Relaxed structures from a DFT study of randomly placed V vacancies in VSi2 (P6222); 3.2 per 100 lattice sites, or 10% of the V sites

They can include metastable forms, forms that only their symmetry keeps from distorting, and reference structures, such as a clean host or a free molecule. Many lattices were held, and may come from another functional. Learned potentials proposed many of the starting structures, and made any amorphous part.

A periodic cell (126 Si and 57 V atoms), relaxed in PBEsol with the lattice free:
183
Lattice="-11.2622 3.9107 0.0028 2.2543 3.9072 -12.6613 -6.7499 -11.7148 -6.3264" pbc="T T T"
V -10.116 -5.813 -17.967
Si -7.846 -4.518 -17.951
V -5.612 -5.862 -17.948
Si -12.339 -4.522 -17.932
Si -14.653 -3.235 -17.922
Si -8.996 -6.515 -15.854
Si -2.25 -2.609 -15.857
V -6.76 -7.819 -15.818
Si -4.5 -6.489 -15.815
Si -11.246 -5.184 -15.843
Si -6.759 -5.2 -15.845
V -13.483 -3.871 -15.821
V -8.986 -3.905 -15.839
Si -11.219 -2.57 -15.771
Si -6.774 -2.613 -15.794
Si -13.497 -1.268 -15.77
Si -9.067 -1.336 -15.786
Si -4.491 -1.289 -15.813
V -11.274 0.015 -15.832
V -6.772 -0.004 -15.817
Si -10.184 -7.167 -13.774
Si -7.895 -8.447 -13.698
Si -5.589 -7.158 -13.711
V -7.875 -5.863 -13.729
V -12.366 -5.825 -13.703
V -3.394 -5.836 -13.672
Si -10.153 -4.57 -13.742
Si -14.638 -4.512 -13.694
Si -5.58 -4.522 -13.747
Si -12.369 -3.274 -13.671
Si -7.888 -3.245 -13.703
Si -3.431 -3.228 -13.711
V -5.637 -1.947 -13.71
V -1.15 -1.948 -13.737
Si -12.375 -0.653 -13.706
Si -3.371 -0.721 -13.666
Si -7.903 -0.646 -13.702
Si -5.611 0.632 -13.717
Si -1.113 0.635 -13.704
Si -10.128 0.66 -13.74
V -7.894 1.949 -13.722
V -3.368 1.944 -13.704
Si -10.162 3.268 -13.718
Si -5.648 3.289 -13.706
Si -7.85 4.56 -13.712
V -10.123 5.863 -13.706
Si -10.119 -3.188 -11.669
Si -10.163 -0.711 -11.656
Si -10.102 -8.429 -11.611
Si -5.586 -8.448 -11.607
Si -12.41 -7.177 -11.617
Si -7.894 -7.162 -11.599
V -14.632 -5.871 -11.614
V -5.613 -5.865 -11.585
V -10.118 -5.832 -11.615
Si -3.364 -4.57 -11.557
Si -7.841 -4.526 -11.608
Si -5.636 -3.256 -11.603
V -7.881 -1.954 -11.588
V -12.396 -1.928 -11.598
Si -1.141 -0.659 -11.607
Si -5.619 -0.644 -11.613
Si -12.407 0.637 -11.631
Si -7.905 0.632 -11.603
Si -3.394 0.669 -11.578
V -10.143 1.936 -11.613
V -5.62 1.942 -11.62
V -1.134 1.965 -11.594
Si -7.847 3.272 -11.619
Si -3.434 3.277 -11.553
Si 1.161 3.27 -11.601
Si -10.175 4.536 -11.6
Si -1.139 4.547 -11.614
Si -5.553 4.556 -11.55
V -7.864 5.861 -11.587
Si -12.442 -4.535 -11.516
Si -14.572 -3.271 -11.521
Si -6.733 -10.429 -9.496
Si -8.997 -9.086 -9.491
V -11.251 -7.8 -9.506
V -6.731 -7.813 -9.491
Si -13.447 -6.455 -9.465
Si -9.014 -6.532 -9.49
Si -4.508 -6.509 -9.461
Si -15.713 -5.186 -9.494
Si -11.266 -5.249 -9.46
Si -6.752 -5.189 -9.489
V -9.043 -3.921 -9.484
V -4.516 -3.902 -9.473
Si -11.279 -2.682 -9.53
Si -6.755 -2.635 -9.492
Si -2.299 -2.571 -9.539
Si -13.509 -1.286 -9.479
Si -9.045 -1.276 -9.504
Si -4.459 -1.34 -9.538
V -11.275 0.034 -9.502
V -6.757 -0.026 -9.497
V -2.242 -0.001 -9.485
Si -9.005 1.274 -9.501
Si -4.505 1.296 -9.485
Si 0 1.282 -9.491
Si -11.274 2.633 -9.504
Si -6.75 2.625 -9.521
Si -2.253 2.618 -9.468
V -8.983 3.915 -9.501
Si -6.744 5.203 -9.473
Si -8.992 6.566 -9.482
V -10.116 -9.772 -7.382
Si -12.375 -8.443 -7.403
Si -7.916 -8.424 -7.373
Si -5.588 -7.19 -7.363
Si -14.596 -7.113 -7.374
Si -10.118 -7.15 -7.381
V -7.879 -5.861 -7.385
V -3.376 -5.853 -7.359
V -16.872 -5.849 -7.395
Si -14.578 -4.533 -7.403
Si -10.187 -4.547 -7.354
Si -5.664 -4.538 -7.381
Si -7.882 -3.277 -7.38
Si -3.348 -3.256 -7.388
Si -12.447 -3.241 -7.434
V -10.167 -1.965 -7.389
V -5.639 -1.95 -7.381
Si -7.912 -0.653 -7.39
Si -12.418 -0.63 -7.391
Si -3.409 -0.639 -7.39
Si -10.117 0.649 -7.389
Si -5.6 0.637 -7.393
Si -1.096 0.634 -7.38
V -3.372 1.943 -7.366
V -12.381 1.961 -7.379
V -7.859 1.953 -7.402
Si -10.15 3.27 -7.393
Si -5.552 3.276 -7.442
Si -7.845 4.552 -7.384
V -10.123 5.864 -7.384
Si -12.381 -7.078 -5.317
V -5.633 -5.84 -5.29
Si -12.396 -4.599 -5.334
Si -7.856 -4.557 -5.262
Si -3.363 -4.535 -5.272
Si -14.672 -3.276 -5.275
Si -10.172 -3.272 -5.268
Si -5.657 -3.261 -5.274
V -12.386 -1.957 -5.282
V -3.375 -1.952 -5.268
V -7.885 -1.946 -5.268
Si -10.111 -0.637 -5.271
Si -5.606 -0.636 -5.275
Si -1.097 -0.642 -5.272
Si -12.407 0.643 -5.27
Si -7.899 0.642 -5.283
Si -3.398 0.638 -5.27
V -10.126 1.957 -5.273
V -5.628 1.956 -5.282
V -1.125 1.955 -5.273
Si -7.846 3.27 -5.279
Si -10.146 4.548 -5.274
Si -5.682 -8.444 -5.217
Si -7.807 -7.171 -5.221
V -10.102 -5.857 -5.245
V -14.672 -5.833 -5.239
V -4.507 -3.894 -3.162
Si -6.755 -2.653 -3.158
Si -11.273 -2.636 -3.176
Si -2.249 -2.628 -3.156
Si -13.523 -1.276 -3.171
Si -9.005 -1.274 -3.157
Si -4.505 -1.281 -3.161
V -11.259 0.008 -3.159
V -6.756 -0.006 -3.17
V -2.245 0 -3.165
Si -8.999 1.278 -3.165
Si -4.508 1.278 -3.166
Si -11.248 2.638 -3.156
Si -6.745 2.652 -3.172
V -8.997 3.916 -3.153
Si -3.397 -0.642 -1.055
Si -5.601 0.633 -1.052
Si -1.09 0.641 -1.061
V -7.871 1.976 -1.056
Si -10.131 3.277 -1.039

A periodic cell (126 Si and 57 V atoms), relaxed in PBEsol with the lattice free:
183
Lattice="-2.2553 3.8975 12.6352 11.283 -3.9033 6.3208 6.7715 11.7083 -0.0038" pbc="T T T"
Si 1.11 0.642 1.056
Si 3.389 4.56 1.052
Si 5.638 8.435 1.061
Si 2.253 2.638 3.15
Si 4.584 6.459 3.103
Si 9.025 9.079 3.147
Si 6.765 10.439 3.149
Si 4.526 -1.266 3.158
V 2.249 0.009 3.151
Si -0.007 1.283 3.153
Si 4.521 1.281 3.161
Si 6.791 2.648 3.195
V 4.528 3.916 3.198
Si 2.268 5.19 3.153
Si 6.794 5.275 3.224
Si 8.974 6.467 3.209
V 6.77 7.827 3.156
V 11.284 7.801 3.167
Si 4.519 9.072 3.158
Si 10.278 -0.652 5.154
Si 14.634 7.207 5.237
Si 7.913 8.434 5.247
V 10.144 9.744 5.243
Si 5.651 -0.686 5.278
Si 3.408 0.625 5.257
V 10.157 1.945 5.261
V 1.123 1.953 5.255
V 5.604 1.965 5.261
Si 3.355 3.274 5.277
Si 12.355 3.266 5.255
Si 1.137 4.546 5.261
Si 10.122 4.548 5.272
Si 5.641 4.552 5.312
V 3.365 5.859 5.263
V 12.422 5.889 5.274
Si 5.624 7.15 5.261
Si 10.17 7.176 5.285
Si 3.418 8.424 5.257
Si 12.387 8.509 5.314
V 5.632 9.757 5.264
Si 7.875 11.061 5.257
Si 5.66 12.349 5.255
Si 7.835 0.735 5.355
Si 7.921 3.183 5.362
Si 7.867 -0.73 7.307
Si 10.12 0.596 7.315
Si 14.675 3.263 7.343
Si 7.925 4.627 7.294
Si 7.887 7.081 7.323
Si 14.714 8.516 7.317
V 3.384 9.756 7.349
V 10.165 -1.944 7.391
Si 12.447 -0.611 7.356
Si 5.711 0.665 7.378
V 3.383 1.927 7.373
V 12.421 1.949 7.372
Si 5.653 3.247 7.366
Si 10.125 3.239 7.361
Si 1.146 3.256 7.365
Si 3.363 4.539 7.377
Si 12.37 4.533 7.363
V 5.626 5.845 7.405
V 1.105 5.854 7.383
V 10.171 5.856 7.382
V 14.673 5.874 7.354
Si 3.407 7.164 7.37
Si 12.443 7.187 7.39
Si 16.943 7.177 7.355
Si 5.624 8.423 7.364
Si 10.131 8.443 7.377
V 7.885 9.731 7.359
Si 5.659 11.066 7.363
Si 10.199 11.067 7.351
Si 7.884 12.329 7.364
V 5.648 13.651 7.363
Si 8.977 1.346 9.382
Si 6.839 2.557 9.414
Si 13.508 9.132 9.409
Si 11.351 10.353 9.411
Si 9.004 -1.248 9.467
V 6.775 -0.011 9.508
V 11.272 0.018 9.464
Si 4.537 1.253 9.467
Si 2.26 2.62 9.476
Si 11.262 2.626 9.454
V 0.014 3.889 9.473
V 4.527 3.892 9.473
V 9.036 3.914 9.491
V 13.557 3.886 9.461
Si 2.253 5.183 9.488
Si 6.789 5.151 9.471
Si 11.28 5.174 9.478
Si 4.507 6.533 9.49
Si 9.015 6.529 9.473
Si 13.547 6.534 9.475
V 2.249 7.801 9.472
V 6.77 7.806 9.477
V 11.282 7.788 9.489
V 15.788 7.812 9.475
Si 4.499 9.069 9.472
Si 9.036 9.07 9.469
Si 6.767 10.42 9.464
V 4.515 11.707 9.472
V 9.042 11.681 9.463
Si 6.773 12.973 9.473
Si 10.122 -0.631 11.577
Si 7.935 0.656 11.576
V 10.158 1.947 11.575
V 5.648 1.953 11.579
Si -1.157 3.264 11.58
Si 3.379 3.258 11.588
Si 7.869 3.272 11.594
Si 12.382 3.255 11.571
Si 1.154 4.531 11.589
Si 5.684 4.523 11.594
Si 10.174 4.516 11.595
V 7.902 5.84 11.595
V 3.394 5.865 11.606
V 12.416 5.852 11.578
Si 1.111 7.178 11.593
Si 5.63 7.159 11.578
Si 10.137 7.164 11.578
Si 14.644 7.176 11.577
Si 7.924 8.437 11.583
Si 3.374 8.512 11.632
Si 12.446 8.453 11.571
V 5.654 9.749 11.557
V 10.161 9.758 11.574
V 14.668 9.756 11.584
Si 3.4 10.981 11.62
Si 7.887 11.059 11.576
Si 12.389 11.068 11.585
Si 5.666 12.319 11.587
Si 10.187 12.334 11.573
V 7.91 13.653 11.579
Si 7.915 -0.631 13.683
Si 5.606 0.644 13.702
Si 10.119 0.644 13.7
V 3.384 1.938 13.684
V 7.891 1.941 13.696
Si 1.16 3.254 13.694
Si 5.699 3.252 13.723
Si 10.084 3.267 13.748
Si 3.374 4.539 13.696
Si 12.386 4.531 13.676
V 1.136 5.851 13.688
V 5.657 5.854 13.702
V 10.161 5.865 13.667
Si 3.419 7.175 13.726
Si 7.922 7.163 13.693
Si 12.436 7.168 13.684
Si 10.136 8.446 13.692
Si 14.65 8.44 13.688
Si 5.628 8.455 13.658
V 7.911 9.762 13.69
V 12.414 9.755 13.695
Si 5.668 11.052 13.694
Si 10.18 11.073 13.686
Si 7.87 12.324 13.686
V 5.653 13.65 13.681
Si 7.965 4.523 13.774
Si 9.012 1.319 15.81
Si 11.284 2.617 15.821
V 4.507 3.912 15.782
Si 6.74 5.165 15.846
Si 11.28 5.181 15.759
Si 9.009 6.476 15.786
Si 13.543 6.525 15.789
V 6.75 7.831 15.763
V 11.288 7.797 15.794
Si 9.017 9.055 15.809
Si 13.548 9.072 15.799
Si 11.283 10.432 15.791
Si 15.797 10.445 15.793
V 13.546 11.674 15.78
Si 6.696 2.519 15.923
Si 11.335 13.043 15.865
Si 10.099 4.523 17.844
Si 7.905 0.654 17.895
V 10.189 1.917 17.917
V 12.379 5.845 17.87
Si 12.434 8.45 17.888
V 14.692 9.715 17.912

A periodic cell (126 Si and 57 V atoms), relaxed in PBEsol with the lattice free:
183
Lattice="-4.5034 -0.008 12.6334 11.2737 -3.909 6.3247 6.7674 11.7311 -0.0031" pbc="T T T"
Si 1.095 0.644 1.063
Si 3.359 4.537 1.057
V 5.63 5.864 1.06
Si 5.616 8.461 1.056
V 2.262 -0.008 3.143
Si 2.249 5.176 3.149
Si 9.079 6.474 3.128
Si 4.502 -1.28 3.16
Si 4.499 1.27 3.173
Si 0.064 1.352 3.236
Si 2.21 2.555 3.227
Si 6.77 2.625 3.161
V 4.496 3.885 3.165
V 9.02 3.899 3.191
Si 6.782 5.189 3.163
Si 4.503 6.534 3.163
V 6.784 7.799 3.152
V 11.276 7.844 3.162
Si 4.513 9.096 3.159
Si 9.013 9.082 3.172
Si 6.792 10.488 3.18
Si 12.475 3.287 5.197
Si 1.149 4.542 5.247
Si 10.216 4.56 5.245
V 5.632 9.782 5.245
V 7.891 -1.946 5.265
Si 5.595 -0.627 5.268
Si 10.124 -0.646 5.27
Si -1.114 0.646 5.279
Si 7.913 0.645 5.274
Si 3.36 0.653 5.278
V 5.655 1.964 5.264
V 10.168 1.963 5.255
Si 3.369 3.282 5.3
Si 7.865 3.277 5.277
Si 5.651 4.53 5.277
V 3.366 5.85 5.269
V 7.887 5.889 5.287
V 12.403 5.88 5.281
Si 5.628 7.189 5.264
Si 10.106 7.216 5.283
Si 14.611 7.172 5.257
Si 12.424 8.447 5.273
Si 3.403 8.453 5.269
Si 7.888 8.55 5.335
V 10.177 9.766 5.253
Si 1.169 -0.737 5.357
Si 1.168 0.73 7.272
Si 1.115 3.172 7.302
Si 5.652 11.076 7.344
V 10.156 -1.954 7.376
V 5.669 -1.94 7.361
Si 3.356 -0.671 7.371
Si 7.92 -0.64 7.381
Si 12.44 -0.65 7.382
Si 5.589 0.641 7.381
Si 10.132 0.644 7.37
V -1.143 1.931 7.379
V 3.403 1.961 7.371
V 7.871 1.962 7.393
V 12.401 1.953 7.369
Si 5.578 3.277 7.432
Si 10.172 3.279 7.36
Si 14.681 3.28 7.371
Si 3.456 4.536 7.444
Si 12.37 4.544 7.37
Si 7.866 4.557 7.371
V 1.129 5.839 7.374
V 5.635 5.867 7.351
V 10.142 5.856 7.354
V 14.643 5.866 7.388
Si 3.439 7.173 7.381
Si 7.902 7.179 7.394
Si 12.339 7.187 7.417
Si 16.944 7.18 7.386
Si 5.652 8.47 7.363
Si 14.642 8.459 7.366
V 3.377 9.769 7.371
Si 10.26 8.458 7.47
Si 0.034 1.24 9.445
Si 2.249 2.631 9.447
Si 6.766 5.196 9.45
Si 9.014 6.511 9.447
Si 8.981 9.196 9.374
Si 6.839 10.366 9.402
Si 6.758 -2.618 9.457
Si 4.497 -1.278 9.465
Si 9.034 -1.278 9.486
V -2.236 -0.031 9.461
V 2.264 0.018 9.492
V 6.777 0.003 9.48
V 11.27 0.01 9.466
Si 4.514 1.293 9.486
Si 9.023 1.282 9.489
Si 6.77 2.625 9.521
Si 11.272 2.649 9.476
V 0.022 3.902 9.472
V 9.004 3.889 9.478
V 13.537 3.906 9.481
Si 2.245 5.204 9.491
Si 11.275 5.216 9.471
Si 4.523 6.51 9.488
Si 13.526 6.534 9.497
V 2.237 7.819 9.468
V 6.773 7.807 9.488
V 15.791 7.831 9.493
Si 4.54 9.066 9.465
Si 3.463 3.29 11.526
V 7.906 5.863 11.537
Si 10.219 7.191 11.494
Si 12.331 8.455 11.518
V 7.852 -1.954 11.566
V 3.381 -1.944 11.599
Si 1.105 -0.655 11.566
Si 10.157 -0.662 11.593
Si 5.608 -0.644 11.573
Si -1.082 0.626 11.568
Si 3.407 0.647 11.581
Si 7.935 0.639 11.59
V 1.15 1.95 11.569
V 5.644 1.978 11.627
V 10.158 1.951 11.595
Si -1.137 3.261 11.573
Si 7.86 3.297 11.614
Si 12.378 3.254 11.583
Si 1.165 4.54 11.59
Si 10.184 4.541 11.58
Si 5.593 4.609 11.626
V 12.409 5.847 11.593
V 3.372 5.871 11.587
Si 5.659 7.096 11.635
Si 1.093 7.178 11.586
Si 14.63 7.184 11.593
Si 3.413 8.443 11.567
Si 7.961 8.451 11.558
V 5.649 9.757 11.588
Si 3.372 11.083 11.578
Si 7.868 -3.28 13.686
V 5.645 -1.963 13.691
Si 3.413 -0.651 13.686
Si 7.908 -0.655 13.689
Si -1.101 -0.643 13.685
Si 1.117 0.632 13.683
Si 5.619 0.641 13.699
Si 10.123 0.628 13.693
V -1.116 1.949 13.681
V 3.375 1.946 13.686
V 7.884 1.946 13.683
Si 1.173 3.265 13.692
Si 5.649 3.269 13.729
Si 10.073 3.281 13.746
Si 3.379 4.54 13.687
Si 12.374 4.546 13.685
V 10.159 5.876 13.664
Si 3.409 7.164 13.673
Si 7.901 7.157 13.668
Si 12.428 7.192 13.679
Si 10.116 8.428 13.675
Si 5.642 8.473 13.703
V 3.393 9.76 13.682
V 7.913 9.779 13.681
Si 7.976 4.556 13.781
Si 6.718 5.284 15.704
Si 6.768 -2.645 15.8
Si 4.516 -1.286 15.792
Si 9.034 -1.271 15.796
V 2.269 -0.01 15.794
V 6.769 -0.023 15.806
Si 4.52 1.273 15.793
Si 9.026 1.302 15.798
Si 6.777 2.608 15.782
Si 11.267 2.616 15.814
Si 11.267 5.196 15.768
Si 9.004 6.497 15.778
Si 13.523 6.527 15.79
V 11.289 7.823 15.805
Si 9.028 9.07 15.787
Si 10.077 4.539 17.843
Si 5.66 -3.28 17.912
V 7.905 -1.973 17.894
Si 7.933 0.634 17.901
V 10.155 1.936 17.928
V 12.377 5.859 17.892
